Relaxed crystal structures

BaNd2PdO5 (P4/mbm), relaxed in r2SCAN:
{"group": "P4/mbm", "cell": {"a": 6.761, "c": 5.92}, "sites": [["Ba", "2a", 0, 0, 0], ["Nd", "4h", 0.1727, 0.6727, 0.5], ["Pd", "2d", 0, 0.5, 0], ["O", "2b", 0, 0, 0.5], ["O", "8k", 0.3592, 0.8592, 0.2499]]}

Ba3CaNd8Pd4O20 (I4), relaxed in r2SCAN:
{"group": "I4", "cell": {"a": 9.537, "c": 11.83}, "sites": [["Ca", "2a", 0, 0, 0.05], ["Ba", "2a", 0, 0, 0.4983], ["Ba", "4b", 0, 0.5, -0.0005], ["Nd", "8c", 0.0778, 0.2522, 0.2498], ["Nd", "8c", 0.0771, 0.2467, 0.7492], ["Pd", "8c", 0.2456, 0.2468, -0.003], ["O", "2a", 0, 0, 0.2475], ["O", "2a", 0, 0, 0.7386], ["O", "4b", 0, 0.5, 0.2422], ["O", "8c", 0.2332, 0.1033, 0.1194], ["O", "8c", 0.2524, 0.1081, 0.8711], ["O", "8c", 0.2504, 0.1107, 0.3727], ["O", "8c", 0.2516, 0.1116, 0.6227]]}

Ba3PbNd8Pd4O20 (P1), relaxed in r2SCAN:
{"group": "P1", "cell": {"a": 8.988, "b": 8.982, "c": 9.571, "alpha": 57.84, "beta": 57.87, "gamma": 64.36}, "sites": [["Pb", "1a", 0.0375, 0.0625, 0.9825], ["Ba", "1a", 0.5011, 0.5209, 0.5148], ["Ba", "1a", -0.0003, 0.02, 0.5169], ["Ba", "1a", 0.4998, 0.5199, 0.0163], ["Pd", "1a", 0.7483, 0.2655, 0.2692], ["Pd", "1a", 0.247, 0.7675, 0.7692], ["Pd", "1a", 0.2468, 0.7671, 0.2683], ["Pd", "1a", 0.7475, 0.267, 0.7696], ["Nd", "1a", 0.1718, 0.3471, 0.0218], ["Nd", "1a", 0.6733, 0.8477, 0.5127], ["Nd", "1a", 0.3252, 0.1897, 0.5147], ["Nd", "1a", 0.8286, 0.6942, 0.0182], ["Nd", "1a", 0.5031, 0.0136, 0.8452], ["Nd", "1a", -0.0022, 0.524, 0.3426], ["Nd", "1a", -0.0057, 0.5226, 0.6898], ["Nd", "1a", 0.5044, 0.0176, 0.188], ["O", "1a", 0.2364, 0.2557, 0.7796], ["O", "1a", 0.7379, 0.7579, 0.2783], ["O", "1a", 0.2464, 0.265, 0.2699], ["O", "1a", 0.7467, 0.7644, 0.7713], ["O", "1a", 0.8784, 0.3836, 1.0033], ["O", "1a", 0.3696, 0.895, 0.5022], ["O", "1a", 0.6135, 0.1468, 0.2579], ["O", "1a", 0.1244, 0.6388, 0.7545], ["O", "1a", 0.2287, 0.0333, 0.1382], ["O", "1a", 0.7311, 0.5339, 0.6465], ["O", "1a", 0.982, 0.7789, 0.4027], ["O", "1a", 0.4817, 0.2819, 0.8919], ["O", "1a", 0.3721, 0.8939, 0.7831], ["O", "1a", 0.8759, 0.3904, 0.2835], ["O", "1a", 0.1288, 0.6335, 0.0343], ["O", "1a", 0.6194, 0.1457, 0.535], ["O", "1a", 0.0127, 0.2532, 0.6445], ["O", "1a", 0.5136, 0.7523, 0.1406], ["O", "1a", 0.7599, 1.0018, 0.8879], ["O", "1a", 0.2637, 0.501, 0.3975]]}

NaBa3Nd8Pd4O20 (I4), relaxed in r2SCAN:
{"group": "I4", "cell": {"a": 9.571, "c": 11.777}, "sites": [["Na", "2a", 0, 0, 0], ["Ba", "2a", 0, 0, 0.474], ["Ba", "4b", 0, 0.5, 0.4741], ["Nd", "8c", 0.0768, 0.2482, 0.7279], ["Nd", "8c", 0.0768, 0.2493, 0.2202], ["Pd", "8c", 0.2489, 0.7508, 0.4735], ["O", "2a", 0, 0, 0.2196], ["O", "2a", 0, 0, 0.7194], ["O", "4b", 0, 0.5, 0.2234], ["O", "8c", 0.1084, 0.7481, 0.5985], ["O", "8c", 0.1084, 0.75, 0.3486], ["O", "8c", 0.113, 0.7442, 0.0992], ["O", "8c", 0.1136, 0.7421, 0.8475]]}

Ba3Nd8HgPd4O20 (I4/m), relaxed in r2SCAN:
{"group": "I4/m", "cell": {"a": 9.641, "c": 11.582}, "sites": [["Ba", "2a", 0, 0, 0], ["Ba", "4c", 0, 0.5, 0], ["Nd", "16i", 0.0791, 0.2527, 0.2649], ["Hg", "2b", 0, 0, 0.5], ["Pd", "8h", 0.236, 0.2384, 0], ["O", "4d", 0, 0.5, 0.25], ["O", "4e", 0, 0, 0.3183], ["O", "16i", 0.1, 0.7671, 0.1312], ["O", "16i", 0.1225, 0.7276, 0.3742]]}

Ba3CaNd8Pd4O20 (I4/m), no spin, relaxed in r2SCAN:
{"group": "I4/m", "cell": {"a": 9.532, "c": 11.779}, "sites": [["Ba", "2a", 0, 0, 0], ["Ba", "4c", 0, 0.5, 0], ["Nd", "16i", 0.0776, 0.2486, 0.2519], ["Ca", "2b", 0, 0, 0.5], ["Pd", "8h", 0.2523, 0.2509, 0], ["O", "4d", 0, 0.5, 0.25], ["O", "4e", 0, 0, 0.2548], ["O", "16i", 0.1093, 0.7518, 0.1256], ["O", "16i", 0.1063, 0.7553, 0.3775]]}

Ba3Nd8CdPd4O20 (I4), relaxed in r2SCAN:
{"group": "I4", "cell": {"a": 9.551, "c": 11.838}, "sites": [["Cd", "2a", 0, 0, 0.062], ["Ba", "2a", 0, 0, 0.496], ["Ba", "4b", 0, 0.5, -0.0033], ["Nd", "8c", 0.078, 0.2533, 0.2472], ["Nd", "8c", 0.0764, 0.2462, 0.747], ["Pd", "8c", 0.2448, 0.2463, -0.0064], ["O", "2a", 0, 0, 0.2532], ["O", "2a", 0, 0, 0.7353], ["O", "4b", 0, 0.5, 0.2368], ["O", "8c", 0.2325, 0.1027, 0.116], ["O", "8c", 0.2563, 0.1095, 0.8668], ["O", "8c", 0.2532, 0.1112, 0.3693], ["O", "8c", 0.2516, 0.1125, 0.6198]]}

Ba3CaNd8Pd4O20 (Pnc2), relaxed in r2SCAN:
{"group": "Pnc2", "cell": {"a": 9.54, "b": 9.538, "c": 11.829}, "sites": [["Ca", "2a", 0, 0, 0.052], ["Ba", "2a", 0, 0, 0.4955], ["Ba", "2b", 0.5, 0, -0.0063], ["Ba", "2b", 0.5, 0, 0.4987], ["Pd", "4c", 0.2473, 0.2469, -0.0041], ["Pd", "4c", 0.7522, 0.2457, -0.0041], ["Nd", "4c", 0.0781, 0.2546, 0.2503], ["Nd", "4c", 0.7479, 0.0778, 0.2484], ["Nd", "4c", 0.4232, 0.2506, 0.2456], ["Nd", "4c", 0.248, 0.5769, 0.2476], ["O", "2a", 0, 0, 0.2499], ["O", "2a", 0, 0, 0.7304], ["O", "2b", 0.5, 0, 0.2376], ["O", "2b", 0.5, 0, 0.7478], ["O", "4c", 0.2311, 0.1041, 0.1189], ["O", "4c", 0.8987, 0.2292, 0.1165], ["O", "4c", 0.2536, 0.3883, 0.1215], ["O", "4c", 0.6143, 0.2526, 0.1237], ["O", "4c", 0.2525, 0.1083, 0.8698], ["O", "4c", 0.8871, 0.2496, 0.8674], ["O", "4c", 0.2552, 0.3893, 0.8715], ["O", "4c", 0.606, 0.2528, 0.8738]]}

Ba3CaNd8Pd4O20 (Aea2), no spin, relaxed in r2SCAN:
{"group": "Aea2", "cell": {"a": 9.54, "b": 19.081, "c": 11.829}, "sites": [["Ca", "4a", 0, 0, 0.052], ["Ba", "4a", 0, 0, 0.4954], ["Ba", "8b", 0.0012, 0.2507, -0.0041], ["Pd", "8b", 0.2454, 0.1238, -0.0045], ["Pd", "8b", 0.7539, 0.1236, -0.0044], ["Nd", "8b", 0.0774, 0.1257, 0.2487], ["Nd", "8b", 0.4229, 0.1244, 0.2468], ["Nd", "8b", 0.745, 0.039, 0.2501], ["Nd", "8b", 0.7498, 0.2116, 0.2453], ["O", "4a", 0, 0, 0.2492], ["O", "4a", 0, 0, 0.731], ["O", "8b", -0.0026, 0.2493, 0.2422], ["O", "8b", 0.2294, 0.0506, 0.1161], ["O", "8b", 0.8962, 0.1159, 0.1188], ["O", "8b", 0.2495, 0.1928, 0.1233], ["O", "8b", 0.6122, 0.1263, 0.121], ["O", "8b", 0.2499, 0.0565, 0.867], ["O", "8b", 0.892, 0.1274, 0.8689], ["O", "8b", 0.2527, 0.1969, 0.8735], ["O", "8b", 0.6113, 0.1268, 0.8716]]}

Ba3CaNd8Pd4O20 (Fdd2), no spin, relaxed in r2SCAN:
{"group": "Fdd2", "cell": {"a": 13.49, "b": 13.494, "c": 23.654}, "sites": [["Ca", "8a", 0, 0, 0.026], ["Ba", "8a", 0, 0, 0.2473], ["Ba", "8a", 0, 0, 0.4987], ["Ba", "8a", 0, 0, 0.7466], ["Pd", "16b", 0.2475, 0.0015, -0.0024], ["Pd", "16b", 0.0007, 0.246, -0.0024], ["Nd", "16b", 0.1667, 0.0885, 0.1252], ["Nd", "16b", -0.0874, 0.1646, 0.124], ["Nd", "16b", 0.3372, -0.0861, 0.1221], ["Nd", "16b", 0.4127, 0.1647, 0.1233], ["O", "8a", 0, 0, 0.1251], ["O", "8a", 0, 0, 0.3683], ["O", "8a", 0, 0, 0.6225], ["O", "8a", 0, 0, 0.8654], ["O", "16b", 0.168, -0.0635, 0.0588], ["O", "16b", 0.0633, 0.165, 0.0588], ["O", "16b", 0.3209, 0.0676, 0.0608], ["O", "16b", -0.0675, 0.3184, 0.0607], ["O", "16b", 0.1812, -0.0689, -0.066], ["O", "16b", 0.0729, 0.1808, -0.0657], ["O", "16b", 0.3228, 0.0704, -0.0641], ["O", "16b", -0.0664, 0.3223, -0.0643]]}

Ba3PbNd8Pd4O20 (Pnc2), relaxed in r2SCAN:
{"group": "Pnc2", "cell": {"a": 9.572, "b": 9.568, "c": 11.83}, "sites": [["Pb", "2a", 0, 0, 0.0425], ["Ba", "2a", 0, 0, 0.4998], ["Ba", "2b", 0.5, 0, -0.0054], ["Ba", "2b", 0.5, 0, 0.4998], ["Pd", "4c", 0.2487, 0.2493, -0.0033], ["Pd", "4c", 0.7513, 0.2489, -0.0035], ["Nd", "4c", 0.0777, 0.2569, 0.2523], ["Nd", "4c", 0.7456, 0.0776, 0.2484], ["Nd", "4c", 0.4225, 0.2509, 0.2461], ["Nd", "4c", 0.2486, 0.5775, 0.2497], ["O", "2a", 0, 0, 0.2359], ["O", "2a", 0, 0, 0.739], ["O", "2b", 0.5, 0, 0.2485], ["O", "2b", 0.5, 0, 0.7426], ["O", "4c", 0.2464, 0.1089, 0.1221], ["O", "4c", 0.8944, 0.2447, 0.1204], ["O", "4c", 0.2489, 0.3908, 0.1221], ["O", "4c", 0.6122, 0.2478, 0.1234], ["O", "4c", 0.2599, 0.1112, 0.8697], ["O", "4c", 0.8863, 0.2612, 0.868], ["O", "4c", 0.246, 0.3905, 0.8719], ["O", "4c", 0.6071, 0.2479, 0.8735]]}

Ba3PbNd8Pd4O20 (Pnc2), relaxed in HSE06:
{"group": "Pnc2", "cell": {"a": 9.559, "b": 9.555, "c": 11.797}, "sites": [["Pb", "2a", 0, 0, 0.0425], ["Ba", "2a", 0, 0, 0.4984], ["Ba", "2b", 0.5, 0, -0.0082], ["Ba", "2b", 0.5, 0, 0.4987], ["Pd", "4c", 0.2488, 0.2492, -0.0053], ["Pd", "4c", 0.7512, 0.2487, -0.0054], ["Nd", "4c", 0.0772, 0.2571, 0.2506], ["Nd", "4c", 0.7451, 0.0773, 0.2468], ["Nd", "4c", 0.4227, 0.2507, 0.2442], ["Nd", "4c", 0.249, 0.5771, 0.2476], ["O", "2a", 0, 0, 0.2338], ["O", "2a", 0, 0, 0.7365], ["O", "2b", 0.5, 0, 0.247], ["O", "2b", 0.5, 0, 0.7401], ["O", "4c", 0.2462, 0.1094, 0.1201], ["O", "4c", 0.8943, 0.2442, 0.118], ["O", "4c", 0.2488, 0.39, 0.1199], ["O", "4c", 0.6133, 0.2477, 0.1217], ["O", "4c", 0.2607, 0.112, 0.8677], ["O", "4c", 0.8848, 0.2613, 0.8657], ["O", "4c", 0.2457, 0.3896, 0.8702], ["O", "4c", 0.6073, 0.2472, 0.8721]]}

Ba3PbNd8Pd4O20 (Pc), relaxed in r2SCAN:
{"group": "Pn", "cell": {"a": 11.828, "b": 9.572, "c": 9.574, "beta": 90.1}, "sites": [["Pb", "2a", 0.0425, 0.0048, 0.025], ["Ba", "2a", 0.5012, -0.0017, 0.0117], ["Ba", "2a", -0.0038, 0.5012, 0.0102], ["Ba", "2a", 0.5009, 0.4987, 0.0119], ["Pd", "2a", -0.0024, 0.2488, 0.2614], ["Pd", "2a", -0.0018, 0.7509, 0.762], ["Pd", "2a", -0.0025, 0.7525, 0.2604], ["Pd", "2a", -0.002, 0.2497, 0.762], ["Nd", "2a", 0.2563, 0.0776, 0.2695], ["Nd", "2a", 0.2505, 0.9221, 0.7558], ["Nd", "2a", 0.2491, 0.7446, 0.0885], ["Nd", "2a", 0.2494, 0.2532, 0.9335], ["Nd", "2a", 0.2471, 0.4224, 0.2628], ["Nd", "2a", 0.2477, 0.5771, 0.7608], ["Nd", "2a", 0.2508, 0.2486, 0.5892], ["Nd", "2a", 0.2516, 0.7513, 0.4344], ["O", "2a", 0.2358, -0.0011, 0.0092], ["O", "2a", 0.741, 0.0007, 0.0095], ["O", "2a", 0.25, 0.4975, 0.0139], ["O", "2a", 0.7437, 0.4998, 0.0126], ["O", "2a", 0.1223, 0.2412, 0.1201], ["O", "2a", 0.1243, 0.7465, 0.9011], ["O", "2a", 0.1202, 0.8974, 0.2515], ["O", "2a", 0.1229, 0.1084, 0.7592], ["O", "2a", 0.1236, 0.2497, 0.402], ["O", "2a", 0.1229, 0.7522, 0.6199], ["O", "2a", 0.1247, 0.6136, 0.2602], ["O", "2a", 0.1244, 0.3887, 0.7651], ["O", "2a", 0.8705, 0.259, 0.1235], ["O", "2a", 0.8715, 0.7389, 0.9004], ["O", "2a", 0.8692, 0.8877, 0.2719], ["O", "2a", 0.869, 0.115, 0.7482], ["O", "2a", 0.8734, 0.2483, 0.4027], ["O", "2a", 0.8727, 0.7569, 0.6213], ["O", "2a", 0.8749, 0.6081, 0.2616], ["O", "2a", 0.8745, 0.3936, 0.7661]]}

Ba3PbNd8Pd4O20 (I4/m), no spin, relaxed in r2SCAN:
{"group": "I4/m", "cell": {"a": 9.556, "c": 11.792}, "sites": [["Ba", "2a", 0, 0, 0], ["Ba", "4c", 0, 0.5, 0], ["Nd", "16i", 0.0774, 0.2497, 0.2526], ["Pb", "2b", 0, 0, 0.5], ["Pd", "8h", 0.2504, 0.2492, 0], ["O", "4d", 0, 0.5, 0.25], ["O", "4e", 0, 0, 0.2573], ["O", "16i", 0.1082, 0.7518, 0.1256], ["O", "16i", 0.1101, 0.7474, 0.3755]]}
